Relaxed surfaces of BeAs2O6 (C2)

Miller indices refer to the conventional cell with roughly a = 8.3 Å, b = 4.8 Å, c = 5.4 Å, beta = 90.5°. A slab's termination, or an adsorbate's site, needn't be the most stable one. Unless it was free, the lattice is the bulk crystal's, which may come from another functional.

A (20-1) slab (8 As, 4 Be and 24 O atoms), relaxed in r2SCAN+rVV10:
36
Lattice="4.701 0 0 -2.3505 6.8018 0 0 0 28.3257" pbc="T T F"
O 3.094 3.212 6.951
As -1.087 3.967 8.254
O -1.209 5.619 8.463
O 0.606 3.608 8.656
Be -0.55 6.571 9.441
O 1.139 1.129 9.723
O 2.951 3.29 9.795
As 1.323 2.761 9.965
O 0.673 6.047 10.271
O 0.797 3.276 11.441
As 1.246 6.64 11.696
O 3.514 1.465 11.832
O -1.85 5.998 11.885
Be -0.181 2.55 12.481
O 0.501 5.904 13.09
O -1.16 3.639 13.178
As -1.102 5.27 13.311
O 0.682 1.731 13.611
O -1.669 5.892 14.715
As 1.249 2.352 15.015
O 1.191 3.983 15.148
O 2.852 1.718 15.236
Be 2.17 5.072 15.844
O 0.501 1.624 16.44
O 1.164 6.157 16.494
As 3.596 0.982 16.629
O 3.147 4.346 16.884
O 3.023 1.576 18.055
As -1.027 4.861 18.361
O 0.6 4.332 18.531
O -1.211 6.493 18.603
Be 1.801 1.051 18.884
O 2.957 4.015 19.669
O 1.141 2.004 19.862
As 1.264 3.656 20.072
O 0.744 4.41 21.375

A (201) slab (8 As, 4 Be and 24 O atoms), relaxed in r2SCAN+rVV10:
36
Lattice="4.701 0 0 2.3505 6.8598 0 0 0 27.8784" pbc="T T F"
O 3.495 6.627 6.729
As 3.593 6.791 8.311
O 3.068 3.037 8.509
O 2.884 0.25 8.933
O 0.553 1.441 8.963
Be 2.445 4.234 9.259
As 3.616 1.743 9.387
O 3.092 5.602 9.373
O 5.919 3.984 10.209
O 3.473 2.066 11.005
O 0.649 0.441 11.805
As 5.919 4.19 11.847
Be 4.416 1.695 12.245
O 5.161 5.718 12.214
O 2.819 4.549 12.41
O 5.346 2.949 12.747
As 3.558 6.103 12.767
O 3.452 1.326 13.495
O 3.452 6.368 14.383
As 3.558 1.591 15.111
O 5.346 4.745 15.131
O 2.819 3.145 15.468
Be 4.416 5.999 15.634
O 5.161 1.976 15.664
As 1.218 3.504 16.031
O 3 0.394 16.073
O 3.473 5.628 16.874
O 5.919 3.71 17.67
O 3.092 2.093 18.505
As 3.616 5.951 18.492
Be 2.445 3.46 18.62
O 0.534 0.584 18.946
O 5.254 6.253 18.916
O 3.068 4.657 19.37
As 3.593 0.904 19.567
O 3.495 1.067 21.15
